Relaxed structures from a DFT study of these cases:
- a 2-atom Sn cluster on Ru(0001), with a quarter layer of O in hcp hollows (2×2)
- a single Sn adatom on Ru(0001), with a quarter layer of O in hcp hollows (2×2)
- a 3-atom Sn cluster on Ru(0001), with a quarter layer of O in hcp hollows (2×2)
- a 4-atom Sn cluster on Ru(0001), with a quarter layer of O in hcp hollows (2×2)
- a 5-atom Sn cluster on Ru(0001), with a quarter layer of O in hcp hollows (2×2)
- a 6-atom Sn cluster on Ru(0001), with a quarter layer of O in hcp hollows (2×2)

They can include metastable forms and reference structures, such as a clean host or a free molecule. Learned potentials proposed many of the starting structures, and made any amorphous part.

A slab (O4Ru64Sn), relaxed in r2SCAN+rVV10 with the first 32 atoms held:
69
Lattice="10.788 0 0 -5.394 9.3427 0 0 0 26" pbc="T T F"
Ru -0.004 1.56 2
Ru 2.693 1.56 2
Ru 5.39 1.56 2
Ru 8.087 1.56 2
Ru -1.353 3.896 2
Ru 1.344 3.896 2
Ru 4.041 3.896 2
Ru 6.738 3.896 2
Ru -2.701 6.231 2
Ru -0.004 6.231 2
Ru 2.693 6.231 2
Ru 5.39 6.231 2
Ru -4.05 8.567 2
Ru -1.353 8.567 2
Ru 1.344 8.567 2
Ru 4.041 8.567 2
Ru 1.344 0.781 4.126
Ru 4.041 0.781 4.126
Ru 6.738 0.781 4.126
Ru 9.435 0.781 4.126
Ru -0.004 3.117 4.126
Ru 2.693 3.117 4.126
Ru 5.39 3.117 4.126
Ru 8.087 3.117 4.126
Ru -1.353 5.453 4.126
Ru 1.344 5.453 4.126
Ru 4.041 5.453 4.126
Ru 6.738 5.453 4.126
Ru -2.701 7.788 4.126
Ru -0.004 7.788 4.126
Ru 2.693 7.788 4.126
Ru 5.39 7.788 4.126
Ru -0.008 1.562 6.205
Ru 5.393 1.562 6.205
Ru -2.702 6.227 6.205
Ru 2.692 6.231 6.219
Ru 2.693 1.534 6.265
Ru 8.087 1.533 6.271
Ru -1.33 3.909 6.271
Ru 1.321 3.91 6.27
Ru 4.065 3.91 6.27
Ru 6.715 3.909 6.27
Ru -0.004 6.204 6.271
Ru 5.389 6.204 6.27
Ru -4.028 8.579 6.265
Ru -1.375 8.58 6.265
Ru 1.369 8.58 6.27
Ru 4.017 8.58 6.27
Ru 2.693 3.107 8.276
Ru 8.087 3.117 8.271
Ru -0.012 7.793 8.276
Ru 5.398 7.793 8.276
Ru 6.818 0.734 8.369
Ru 9.356 0.734 8.368
Ru 1.394 0.753 8.397
Ru 3.992 0.753 8.397
Ru -0.003 3.209 8.368
Ru 5.388 3.209 8.368
Ru -1.272 5.408 8.369
Ru 1.263 5.406 8.368
Ru 4.122 5.406 8.368
Ru 6.657 5.408 8.368
Ru -2.701 7.845 8.397
Ru 2.693 7.882 8.368
O -0.073 1.6 9.527
O 5.459 1.6 9.527
O -2.701 6.151 9.527
O 2.693 6.231 9.494
Sn 2.694 0.002 10.659

A slab (O4Ru64Sn), relaxed in RPBE with the first 32 atoms held:
69
Lattice="10.788 0 0 -5.394 9.3427 0 0 0 26" pbc="T T F"
Ru -0.004 1.56 2
Ru 2.693 1.56 2
Ru 5.39 1.56 2
Ru 8.087 1.56 2
Ru -1.353 3.896 2
Ru 1.344 3.896 2
Ru 4.041 3.896 2
Ru 6.738 3.896 2
Ru -2.701 6.231 2
Ru -0.004 6.231 2
Ru 2.693 6.231 2
Ru 5.39 6.231 2
Ru -4.05 8.567 2
Ru -1.353 8.567 2
Ru 1.344 8.567 2
Ru 4.041 8.567 2
Ru 1.344 0.781 4.126
Ru 4.041 0.781 4.126
Ru 6.738 0.781 4.126
Ru 9.435 0.781 4.126
Ru -0.004 3.117 4.126
Ru 2.693 3.117 4.126
Ru 5.39 3.117 4.126
Ru 8.087 3.117 4.126
Ru -1.353 5.453 4.126
Ru 1.344 5.453 4.126
Ru 4.041 5.453 4.126
Ru 6.738 5.453 4.126
Ru -2.701 7.788 4.126
Ru -0.004 7.788 4.126
Ru 2.693 7.788 4.126
Ru 5.39 7.788 4.126
Ru -0.008 1.562 6.247
Ru 5.393 1.562 6.247
Ru -2.702 6.227 6.247
Ru 2.693 1.539 6.319
Ru 8.087 1.538 6.325
Ru -1.334 3.906 6.325
Ru 1.325 3.908 6.324
Ru 4.061 3.908 6.324
Ru 6.719 3.907 6.324
Ru -0.004 6.208 6.325
Ru 2.692 6.231 6.262
Ru 5.389 6.208 6.324
Ru -4.032 8.577 6.319
Ru -1.371 8.577 6.319
Ru 1.365 8.578 6.324
Ru 4.021 8.578 6.324
Ru 2.693 3.107 8.37
Ru 8.087 3.117 8.366
Ru -0.012 7.793 8.371
Ru 5.398 7.793 8.37
Ru 6.809 0.738 8.47
Ru 9.364 0.739 8.47
Ru 1.385 0.758 8.498
Ru 4 0.758 8.498
Ru -0.003 3.2 8.47
Ru 5.388 3.2 8.47
Ru -1.28 5.412 8.47
Ru 1.272 5.411 8.47
Ru 4.114 5.41 8.47
Ru 6.666 5.413 8.47
Ru -2.701 7.835 8.498
Ru 2.693 7.872 8.47
O -0.073 1.6 9.684
O 5.459 1.6 9.684
O -2.701 6.151 9.684
O 2.693 6.231 9.651
Sn 2.694 0.002 10.816

A slab (O4Ru64Sn), relaxed in PBEsol with the first 32 atoms held:
69
Lattice="10.788 0 0 -5.394 9.3427 0 0 0 26" pbc="T T F"
Ru -0.004 1.56 2
Ru 2.693 1.56 2
Ru 5.39 1.56 2
Ru 8.087 1.56 2
Ru -1.353 3.896 2
Ru 1.344 3.896 2
Ru 4.041 3.896 2
Ru 6.738 3.896 2
Ru -2.701 6.231 2
Ru -0.004 6.231 2
Ru 2.693 6.231 2
Ru 5.39 6.231 2
Ru -4.05 8.567 2
Ru -1.353 8.567 2
Ru 1.344 8.567 2
Ru 4.041 8.567 2
Ru 1.344 0.781 4.126
Ru 4.041 0.781 4.126
Ru 6.738 0.781 4.126
Ru 9.435 0.781 4.126
Ru -0.004 3.117 4.126
Ru 2.693 3.117 4.126
Ru 5.39 3.117 4.126
Ru 8.087 3.117 4.126
Ru -1.353 5.453 4.126
Ru 1.344 5.453 4.126
Ru 4.041 5.453 4.126
Ru 6.738 5.453 4.126
Ru -2.701 7.788 4.126
Ru -0.004 7.788 4.126
Ru 2.693 7.788 4.126
Ru 5.39 7.788 4.126
Ru -0.008 1.562 6.201
Ru 5.393 1.562 6.201
Ru -2.702 6.227 6.201
Ru 2.692 6.231 6.216
Ru 2.693 1.537 6.256
Ru 8.087 1.535 6.262
Ru -1.332 3.908 6.262
Ru 1.322 3.909 6.261
Ru 4.063 3.909 6.261
Ru 6.717 3.908 6.261
Ru -0.004 6.206 6.261
Ru 5.389 6.206 6.261
Ru -4.03 8.578 6.256
Ru -1.373 8.579 6.256
Ru 1.367 8.579 6.261
Ru 4.019 8.579 6.261
Ru 2.693 3.107 8.266
Ru 8.087 3.117 8.261
Ru -0.012 7.793 8.266
Ru 5.398 7.793 8.266
Ru 6.813 0.736 8.354
Ru 9.36 0.736 8.353
Ru 1.389 0.755 8.382
Ru 3.996 0.755 8.382
Ru -0.003 3.204 8.353
Ru 5.388 3.204 8.353
Ru -1.276 5.41 8.354
Ru 1.268 5.408 8.353
Ru 4.118 5.408 8.353
Ru 6.662 5.41 8.353
Ru -2.701 7.84 8.382
Ru 2.693 7.877 8.353
O -0.073 1.6 9.509
O 5.459 1.6 9.509
O -2.701 6.151 9.509
O 2.693 6.231 9.476
Sn 2.694 0.002 10.64

A slab (O4Ru64Sn2), relaxed in r2SCAN+rVV10 with the first 32 atoms held:
70
Lattice="10.788 0 0 -5.394 9.3427 0 0 0 26" pbc="T T F"
Ru -0.004 1.56 2
Ru 2.693 1.56 2
Ru 5.39 1.56 2
Ru 8.087 1.56 2
Ru -1.353 3.896 2
Ru 1.344 3.896 2
Ru 4.041 3.896 2
Ru 6.738 3.896 2
Ru -2.701 6.231 2
Ru -0.004 6.231 2
Ru 2.693 6.231 2
Ru 5.39 6.231 2
Ru -4.05 8.567 2
Ru -1.353 8.567 2
Ru 1.344 8.567 2
Ru 4.041 8.567 2
Ru 1.344 0.781 4.126
Ru 4.041 0.781 4.126
Ru 6.738 0.781 4.126
Ru 9.435 0.781 4.126
Ru -0.004 3.117 4.126
Ru 2.693 3.117 4.126
Ru 5.39 3.117 4.126
Ru 8.087 3.117 4.126
Ru -1.353 5.453 4.126
Ru 1.344 5.453 4.126
Ru 4.041 5.453 4.126
Ru 6.738 5.453 4.126
Ru -2.701 7.788 4.126
Ru -0.004 7.788 4.126
Ru 2.693 7.788 4.126
Ru 5.39 7.788 4.126
Ru -0.008 1.557 6.219
Ru 5.388 1.557 6.214
Ru -2.7 6.231 6.217
Ru 2.69 6.231 6.215
Ru 2.689 1.54 6.267
Ru 8.083 1.537 6.259
Ru -1.329 3.906 6.258
Ru 1.324 3.902 6.266
Ru 4.073 3.913 6.255
Ru 6.717 3.9 6.277
Ru 0 6.211 6.262
Ru 5.383 6.212 6.278
Ru -4.03 8.582 6.259
Ru -1.369 8.581 6.262
Ru 1.356 8.573 6.269
Ru 4.019 8.575 6.257
Ru 2.706 3.125 8.269
Ru 8.1 3.111 8.309
Ru -0.005 7.788 8.269
Ru 5.389 7.802 8.309
Ru 1.424 0.733 8.366
Ru 3.957 0.739 8.356
Ru 6.815 0.739 8.365
Ru 9.352 0.734 8.376
Ru -0.007 3.209 8.365
Ru 5.369 3.162 8.401
Ru -1.262 5.41 8.355
Ru 1.266 5.401 8.357
Ru 4.072 5.412 8.401
Ru 6.721 5.443 8.412
Ru -2.692 7.886 8.354
Ru 2.696 7.874 8.364
O 5.355 1.474 9.541
O 0.002 1.563 9.484
O 2.603 6.241 9.54
O -2.555 6.314 9.548
Sn 6.918 3.774 10.622
Sn 5.382 6.454 10.623

A slab (O4Ru64Sn2), relaxed in r2SCAN+rVV10 with the first 32 atoms held:
70
Lattice="10.788 0 0 -5.394 9.3427 0 0 0 26" pbc="T T F"
Ru -0.004 1.56 2
Ru 2.693 1.56 2
Ru 5.39 1.56 2
Ru 8.087 1.56 2
Ru -1.353 3.896 2
Ru 1.344 3.896 2
Ru 4.041 3.896 2
Ru 6.738 3.896 2
Ru -2.701 6.231 2
Ru -0.004 6.231 2
Ru 2.693 6.231 2
Ru 5.39 6.231 2
Ru -4.05 8.567 2
Ru -1.353 8.567 2
Ru 1.344 8.567 2
Ru 4.041 8.567 2
Ru 1.344 0.781 4.126
Ru 4.041 0.781 4.126
Ru 6.738 0.781 4.126
Ru 9.435 0.781 4.126
Ru -0.004 3.117 4.126
Ru 2.693 3.117 4.126
Ru 5.39 3.117 4.126
Ru 8.087 3.117 4.126
Ru -1.353 5.453 4.126
Ru 1.344 5.453 4.126
Ru 4.041 5.453 4.126
Ru 6.738 5.453 4.126
Ru -2.701 7.788 4.126
Ru -0.004 7.788 4.126
Ru 2.693 7.788 4.126
Ru 5.39 7.788 4.126
Ru -0.004 1.561 6.191
Ru 5.389 1.563 6.21
Ru -2.701 6.231 6.238
Ru 2.694 6.229 6.211
Ru 2.69 1.547 6.269
Ru 8.083 1.537 6.259
Ru -1.334 3.918 6.262
Ru 1.333 3.899 6.271
Ru 4.055 3.903 6.276
Ru 6.721 3.91 6.269
Ru -0.007 6.203 6.26
Ru 5.393 6.208 6.269
Ru -4.021 8.571 6.262
Ru -1.378 8.578 6.26
Ru 1.37 8.581 6.262
Ru 4.02 8.575 6.259
Ru 8.095 3.116 8.267
Ru 0.002 7.791 8.264
Ru 5.393 7.796 8.266
Ru 1.363 0.735 8.385
Ru 4.03 0.748 8.376
Ru 6.827 0.737 8.36
Ru 9.361 0.738 8.35
Ru 2.69 3.113 8.38
Ru -0.034 3.158 8.387
Ru 5.395 3.209 8.373
Ru -1.265 5.415 8.371
Ru 4.123 5.411 8.373
Ru 6.657 5.406 8.371
Ru 1.309 5.458 8.378
Ru -2.69 7.885 8.37
Ru 2.699 7.888 8.36
O 5.502 1.591 9.542
O -2.698 6.237 9.485
O 2.776 6.313 9.542
O -0.109 1.501 9.581
Sn 2.745 1.329 10.651
Sn 1.205 4.038 10.651

A slab (O4Ru64Sn2, net moment 2.8 μB), relaxed in r2SCAN+rVV10 with the first 32 atoms held:
70
Lattice="10.788 0 0 -5.394 9.3427 0 0 0 26" pbc="T T F"
Ru -0.004 1.56 2
Ru 2.693 1.56 2
Ru 5.39 1.56 2
Ru 8.087 1.56 2
Ru -1.353 3.896 2
Ru 1.344 3.896 2
Ru 4.041 3.896 2
Ru 6.738 3.896 2
Ru -2.701 6.231 2
Ru -0.004 6.231 2
Ru 2.693 6.231 2
Ru 5.39 6.231 2
Ru -4.05 8.567 2
Ru -1.353 8.567 2
Ru 1.344 8.567 2
Ru 4.041 8.567 2
Ru 1.344 0.781 4.126
Ru 4.041 0.781 4.126
Ru 6.738 0.781 4.126
Ru 9.435 0.781 4.126
Ru -0.004 3.117 4.126
Ru 2.693 3.117 4.126
Ru 5.39 3.117 4.126
Ru 8.087 3.117 4.126
Ru -1.353 5.453 4.126
Ru 1.344 5.453 4.126
Ru 4.041 5.453 4.126
Ru 6.738 5.453 4.126
Ru -2.701 7.788 4.126
Ru -0.004 7.788 4.126
Ru 2.693 7.788 4.126
Ru 5.39 7.788 4.126
Ru -0.008 1.562 6.208
Ru 5.394 1.562 6.208
Ru -2.701 6.227 6.209
Ru 2.693 6.231 6.218
Ru 2.693 1.536 6.271
Ru 8.087 1.531 6.267
Ru -1.328 3.91 6.267
Ru 1.322 3.91 6.27
Ru 4.063 3.91 6.27
Ru 6.713 3.91 6.267
Ru -0.003 6.205 6.27
Ru 5.388 6.205 6.27
Ru -4.029 8.579 6.271
Ru -1.374 8.579 6.271
Ru 1.368 8.579 6.27
Ru 4.018 8.579 6.27
Ru 2.693 3.117 8.278
Ru 8.087 3.117 8.266
Ru -0.004 7.788 8.278
Ru 5.39 7.788 8.278
Ru 6.821 0.733 8.365
Ru 9.352 0.733 8.365
Ru 1.378 0.762 8.392
Ru 4.007 0.762 8.392
Ru -0.004 3.213 8.365
Ru 5.389 3.213 8.365
Ru -1.269 5.405 8.365
Ru 1.264 5.406 8.368
Ru 4.121 5.406 8.368
Ru 6.655 5.405 8.365
Ru -2.701 7.828 8.393
Ru 2.693 7.881 8.368
O -0.086 1.607 9.522
O 5.472 1.607 9.522
O -2.701 6.137 9.522
O 2.693 6.231 9.5
Sn 2.693 0.003 10.595
Sn 2.687 0.017 13.331

A slab (O4Ru64Sn2), relaxed in RPBE with the first 32 atoms held:
70
Lattice="10.788 0 0 -5.394 9.3427 0 0 0 26" pbc="T T F"
Ru -0.004 1.56 2
Ru 2.693 1.56 2
Ru 5.39 1.56 2
Ru 8.087 1.56 2
Ru -1.353 3.896 2
Ru 1.344 3.896 2
Ru 4.041 3.896 2
Ru 6.738 3.896 2
Ru -2.701 6.231 2
Ru -0.004 6.231 2
Ru 2.693 6.231 2
Ru 5.39 6.231 2
Ru -4.05 8.567 2
Ru -1.353 8.567 2
Ru 1.344 8.567 2
Ru 4.041 8.567 2
Ru 1.344 0.781 4.126
Ru 4.041 0.781 4.126
Ru 6.738 0.781 4.126
Ru 9.435 0.781 4.126
Ru -0.004 3.117 4.126
Ru 2.693 3.117 4.126
Ru 5.39 3.117 4.126
Ru 8.087 3.117 4.126
Ru -1.353 5.453 4.126
Ru 1.344 5.453 4.126
Ru 4.041 5.453 4.126
Ru 6.738 5.453 4.126
Ru -2.701 7.788 4.126
Ru -0.004 7.788 4.126
Ru 2.693 7.788 4.126
Ru 5.39 7.788 4.126
Ru 2.69 1.544 6.317
Ru 8.084 1.544 6.311
Ru -0.007 1.558 6.258
Ru 5.389 1.56 6.255
Ru -1.334 3.902 6.309
Ru 1.329 3.901 6.317
Ru 4.068 3.911 6.308
Ru 6.723 3.899 6.332
Ru -2.703 6.23 6.261
Ru 0 6.214 6.313
Ru 2.692 6.231 6.255
Ru 5.385 6.216 6.332
Ru -4.034 8.58 6.309
Ru -1.365 8.579 6.312
Ru 1.356 8.573 6.32
Ru 4.027 8.573 6.31
Ru 2.705 3.124 8.359
Ru 8.097 3.113 8.406
Ru -0.002 7.789 8.356
Ru 5.391 7.799 8.406
Ru -2.69 7.877 8.45
Ru 1.418 0.738 8.461
Ru 3.968 0.745 8.454
Ru 6.805 0.745 8.461
Ru 9.36 0.738 8.473
Ru -0.005 3.202 8.461
Ru 5.371 3.153 8.505
Ru -1.27 5.418 8.45
Ru 1.276 5.407 8.454
Ru 4.064 5.419 8.505
Ru 6.726 5.446 8.532
Ru 2.695 7.864 8.461
O 0.006 1.566 9.636
O 5.351 1.467 9.699
O 2.593 6.243 9.699
O -2.541 6.324 9.704
Sn 6.93 3.745 10.796
Sn 5.358 6.477 10.796

A slab (O4Ru64Sn2), relaxed in PBEsol with the first 32 atoms held:
70
Lattice="10.788 0 0 -5.394 9.3427 0 0 0 26" pbc="T T F"
Ru -0.004 1.56 2
Ru 2.693 1.56 2
Ru 5.39 1.56 2
Ru 8.087 1.56 2
Ru -1.353 3.896 2
Ru 1.344 3.896 2
Ru 4.041 3.896 2
Ru 6.738 3.896 2
Ru -2.701 6.231 2
Ru -0.004 6.231 2
Ru 2.693 6.231 2
Ru 5.39 6.231 2
Ru -4.05 8.567 2
Ru -1.353 8.567 2
Ru 1.344 8.567 2
Ru 4.041 8.567 2
Ru 1.344 0.781 4.126
Ru 4.041 0.781 4.126
Ru 6.738 0.781 4.126
Ru 9.435 0.781 4.126
Ru -0.004 3.117 4.126
Ru 2.693 3.117 4.126
Ru 5.39 3.117 4.126
Ru 8.087 3.117 4.126
Ru -1.353 5.453 4.126
Ru 1.344 5.453 4.126
Ru 4.041 5.453 4.126
Ru 6.738 5.453 4.126
Ru -2.701 7.788 4.126
Ru -0.004 7.788 4.126
Ru 2.693 7.788 4.126
Ru 5.39 7.788 4.126
Ru 8.083 1.539 6.25
Ru -0.008 1.558 6.215
Ru 5.388 1.557 6.209
Ru -1.331 3.905 6.25
Ru 4.071 3.913 6.248
Ru -2.7 6.232 6.212
Ru 2.69 6.231 6.21
Ru -4.031 8.581 6.25
Ru 4.022 8.574 6.249
Ru 2.689 1.542 6.258
Ru 1.327 3.901 6.258
Ru 6.72 3.899 6.267
Ru 0 6.213 6.254
Ru 5.383 6.214 6.267
Ru -1.367 8.58 6.253
Ru 1.355 8.573 6.26
Ru 3.962 0.741 8.343
Ru 2.706 3.124 8.26
Ru 8.1 3.11 8.299
Ru -1.267 5.414 8.341
Ru 1.27 5.404 8.343
Ru -0.004 7.788 8.258
Ru 5.39 7.803 8.299
Ru -2.692 7.881 8.341
Ru 1.421 0.735 8.351
Ru 6.811 0.743 8.35
Ru 9.356 0.736 8.361
Ru -0.006 3.205 8.351
Ru 5.369 3.157 8.385
Ru 4.067 5.415 8.385
Ru 6.723 5.444 8.392
Ru 2.696 7.87 8.35
O 5.356 1.477 9.523
O 0.002 1.563 9.467
O 2.605 6.242 9.523
O -2.563 6.31 9.53
Sn 6.911 3.777 10.601
Sn 5.379 6.445 10.602

A slab (O4Ru64Sn2, net moment 1.1 μB), relaxed in RPBE with the first 32 atoms held:
70
Lattice="10.788 0 0 -5.394 9.3427 0 0 0 26" pbc="T T F"
Ru -0.004 1.56 2
Ru 2.693 1.56 2
Ru 5.39 1.56 2
Ru 8.087 1.56 2
Ru -1.353 3.896 2
Ru 1.344 3.896 2
Ru 4.041 3.896 2
Ru 6.738 3.896 2
Ru -2.701 6.231 2
Ru -0.004 6.231 2
Ru 2.693 6.231 2
Ru 5.39 6.231 2
Ru -4.05 8.567 2
Ru -1.353 8.567 2
Ru 1.344 8.567 2
Ru 4.041 8.567 2
Ru 1.344 0.781 4.126
Ru 4.041 0.781 4.126
Ru 6.738 0.781 4.126
Ru 9.435 0.781 4.126
Ru -0.004 3.117 4.126
Ru 2.693 3.117 4.126
Ru 5.39 3.117 4.126
Ru 8.087 3.117 4.126
Ru -1.353 5.453 4.126
Ru 1.344 5.453 4.126
Ru 4.041 5.453 4.126
Ru 6.738 5.453 4.126
Ru -2.701 7.788 4.126
Ru -0.004 7.788 4.126
Ru 2.693 7.788 4.126
Ru 5.39 7.788 4.126
Ru 2.693 1.539 6.327
Ru 8.087 1.535 6.318
Ru -0.006 1.561 6.251
Ru 5.391 1.561 6.251
Ru -1.331 3.908 6.318
Ru 1.327 3.907 6.321
Ru 4.059 3.907 6.321
Ru 6.717 3.908 6.318
Ru -2.701 6.229 6.251
Ru -0.003 6.21 6.321
Ru 2.693 6.231 6.259
Ru 5.389 6.21 6.321
Ru -4.032 8.577 6.327
Ru -1.371 8.577 6.327
Ru 1.363 8.576 6.321
Ru 4.023 8.576 6.321
Ru 2.693 3.119 8.371
Ru 8.087 3.117 8.355
Ru -0.002 7.787 8.372
Ru 5.388 7.787 8.372
Ru 6.813 0.739 8.462
Ru 9.361 0.739 8.462
Ru 1.368 0.767 8.504
Ru 4.017 0.767 8.504
Ru -0.005 3.203 8.462
Ru 5.39 3.203 8.462
Ru -1.279 5.409 8.462
Ru 1.271 5.41 8.465
Ru 4.114 5.41 8.465
Ru 6.664 5.409 8.462
Ru -2.701 7.816 8.505
Ru 2.693 7.873 8.465
O -0.096 1.613 9.681
O 5.482 1.613 9.681
O -2.701 6.125 9.681
O 2.693 6.231 9.652
Sn 2.693 0.003 10.754
Sn 2.691 0.009 13.556

A slab (O4Ru64Sn2, net moment 0.9 μB), relaxed in PBEsol with the first 32 atoms held:
70
Lattice="10.788 0 0 -5.394 9.3427 0 0 0 26" pbc="T T F"
Ru -0.004 1.56 2
Ru 2.693 1.56 2
Ru 5.39 1.56 2
Ru 8.087 1.56 2
Ru -1.353 3.896 2
Ru 1.344 3.896 2
Ru 4.041 3.896 2
Ru 6.738 3.896 2
Ru -2.701 6.231 2
Ru -0.004 6.231 2
Ru 2.693 6.231 2
Ru 5.39 6.231 2
Ru -4.05 8.567 2
Ru -1.353 8.567 2
Ru 1.344 8.567 2
Ru 4.041 8.567 2
Ru 1.344 0.781 4.126
Ru 4.041 0.781 4.126
Ru 6.738 0.781 4.126
Ru 9.435 0.781 4.126
Ru -0.004 3.117 4.126
Ru 2.693 3.117 4.126
Ru 5.39 3.117 4.126
Ru 8.087 3.117 4.126
Ru -1.353 5.453 4.126
Ru 1.344 5.453 4.126
Ru 4.041 5.453 4.126
Ru 6.738 5.453 4.126
Ru -2.701 7.788 4.126
Ru -0.004 7.788 4.126
Ru 2.693 7.788 4.126
Ru 5.39 7.788 4.126
Ru -0.008 1.562 6.204
Ru 5.394 1.562 6.204
Ru -2.701 6.226 6.204
Ru 2.693 6.231 6.214
Ru 2.693 1.538 6.263
Ru 8.087 1.533 6.258
Ru -1.329 3.909 6.258
Ru 1.324 3.909 6.26
Ru 4.061 3.909 6.26
Ru 6.715 3.909 6.258
Ru -0.003 6.207 6.261
Ru 5.388 6.207 6.261
Ru -4.031 8.578 6.263
Ru -1.371 8.578 6.263
Ru 1.366 8.578 6.261
Ru 4.02 8.578 6.261
Ru 6.817 0.735 8.349
Ru 9.357 0.735 8.349
Ru 2.693 3.119 8.269
Ru 8.087 3.117 8.256
Ru -0.004 3.208 8.349
Ru 5.389 3.208 8.349
Ru -1.274 5.407 8.35
Ru 6.659 5.407 8.35
Ru -0.002 7.787 8.27
Ru 5.388 7.787 8.269
Ru 1.374 0.764 8.377
Ru 4.012 0.764 8.377
Ru 1.268 5.409 8.353
Ru 4.117 5.409 8.353
Ru -2.701 7.822 8.378
Ru 2.693 7.876 8.353
O -0.086 1.607 9.503
O 5.471 1.607 9.503
O -2.701 6.137 9.503
O 2.693 6.231 9.481
Sn 2.693 0.003 10.571
Sn 2.688 0.016 13.299

A slab (O4Ru64Sn3), relaxed in r2SCAN+rVV10 with the first 32 atoms held:
71
Lattice="10.788 0 0 -5.394 9.3427 0 0 0 26" pbc="T T F"
Ru -0.004 1.56 2
Ru 2.693 1.56 2
Ru 5.39 1.56 2
Ru 8.087 1.56 2
Ru -1.353 3.896 2
Ru 1.344 3.896 2
Ru 4.041 3.896 2
Ru 6.738 3.896 2
Ru -2.701 6.231 2
Ru -0.004 6.231 2
Ru 2.693 6.231 2
Ru 5.39 6.231 2
Ru -4.05 8.567 2
Ru -1.353 8.567 2
Ru 1.344 8.567 2
Ru 4.041 8.567 2
Ru 1.344 0.781 4.126
Ru 4.041 0.781 4.126
Ru 6.738 0.781 4.126
Ru 9.435 0.781 4.126
Ru -0.004 3.117 4.126
Ru 2.693 3.117 4.126
Ru 5.39 3.117 4.126
Ru 8.087 3.117 4.126
Ru -1.353 5.453 4.126
Ru 1.344 5.453 4.126
Ru 4.041 5.453 4.126
Ru 6.738 5.453 4.126
Ru -2.701 7.788 4.126
Ru -0.004 7.788 4.126
Ru 2.693 7.788 4.126
Ru 5.39 7.788 4.126
Ru -0.01 1.563 6.217
Ru 5.391 1.563 6.216
Ru -2.703 6.228 6.217
Ru 2.69 6.233 6.213
Ru 2.691 1.541 6.267
Ru 8.085 1.545 6.258
Ru -1.341 3.904 6.258
Ru 1.327 3.905 6.258
Ru 4.057 3.906 6.258
Ru 6.725 3.904 6.257
Ru -0.006 6.213 6.259
Ru 5.389 6.213 6.259
Ru -4.034 8.578 6.267
Ru -1.37 8.577 6.266
Ru 1.359 8.577 6.259
Ru 4.025 8.577 6.258
Ru 6.82 0.738 8.349
Ru 9.349 0.737 8.35
Ru 2.692 3.127 8.309
Ru 8.086 3.117 8.265
Ru -0.009 3.213 8.349
Ru 5.393 3.213 8.349
Ru -1.274 5.403 8.349
Ru 6.656 5.402 8.349
Ru 0.004 7.784 8.31
Ru 5.381 7.784 8.31
Ru 1.363 0.771 8.438
Ru 4.019 0.769 8.437
Ru 1.258 5.404 8.363
Ru 4.124 5.405 8.363
Ru -2.702 7.814 8.437
Ru 2.692 7.887 8.363
O -0.165 1.653 9.545
O 5.545 1.652 9.545
O -2.704 6.05 9.545
O 2.691 6.232 9.472
Sn 2.691 1.82 10.656
Sn -4.276 8.438 10.656
Sn -1.129 8.438 10.656

A slab (O4Ru64Sn3), relaxed in r2SCAN+rVV10 with the first 32 atoms held:
71
Lattice="10.788 0 0 -5.394 9.3427 0 0 0 26" pbc="T T F"
Ru -0.004 1.56 2
Ru 2.693 1.56 2
Ru 5.39 1.56 2
Ru 8.087 1.56 2
Ru -1.353 3.896 2
Ru 1.344 3.896 2
Ru 4.041 3.896 2
Ru 6.738 3.896 2
Ru -2.701 6.231 2
Ru -0.004 6.231 2
Ru 2.693 6.231 2
Ru 5.39 6.231 2
Ru -4.05 8.567 2
Ru -1.353 8.567 2
Ru 1.344 8.567 2
Ru 4.041 8.567 2
Ru 1.344 0.781 4.126
Ru 4.041 0.781 4.126
Ru 6.738 0.781 4.126
Ru 9.435 0.781 4.126
Ru -0.004 3.117 4.126
Ru 2.693 3.117 4.126
Ru 5.39 3.117 4.126
Ru 8.087 3.117 4.126
Ru -1.353 5.453 4.126
Ru 1.344 5.453 4.126
Ru 4.041 5.453 4.126
Ru 6.738 5.453 4.126
Ru -2.701 7.788 4.126
Ru -0.004 7.788 4.126
Ru 2.693 7.788 4.126
Ru 5.39 7.788 4.126
Ru -0.005 1.56 6.213
Ru 5.39 1.556 6.216
Ru -2.698 6.233 6.217
Ru 2.689 6.233 6.216
Ru 2.693 1.541 6.258
Ru 8.086 1.541 6.259
Ru -1.336 3.905 6.258
Ru 1.328 3.905 6.259
Ru 4.058 3.905 6.266
Ru 6.722 3.905 6.265
Ru -0.005 6.215 6.258
Ru 5.39 6.212 6.266
Ru -4.034 8.576 6.259
Ru -1.366 8.574 6.257
Ru 1.358 8.575 6.258
Ru 4.025 8.576 6.258
Ru 3.961 0.731 8.348
Ru 6.819 0.73 8.349
Ru 2.685 3.113 8.308
Ru 8.094 3.113 8.311
Ru -1.268 5.409 8.349
Ru 1.261 5.408 8.349
Ru -0.004 7.788 8.264
Ru 5.39 7.797 8.308
Ru -2.698 7.883 8.348
Ru 2.689 7.883 8.349
Ru 1.428 0.733 8.364
Ru 9.351 0.733 8.364
Ru 5.389 3.141 8.437
Ru -0.005 3.214 8.364
Ru 4.063 5.44 8.438
Ru 6.717 5.441 8.437
O 5.389 1.376 9.546
O -0.004 1.56 9.473
O -2.543 6.323 9.546
O 2.536 6.322 9.546
Sn 3.817 3.764 10.656
Sn 6.962 3.764 10.655
Sn 5.395 6.492 10.656
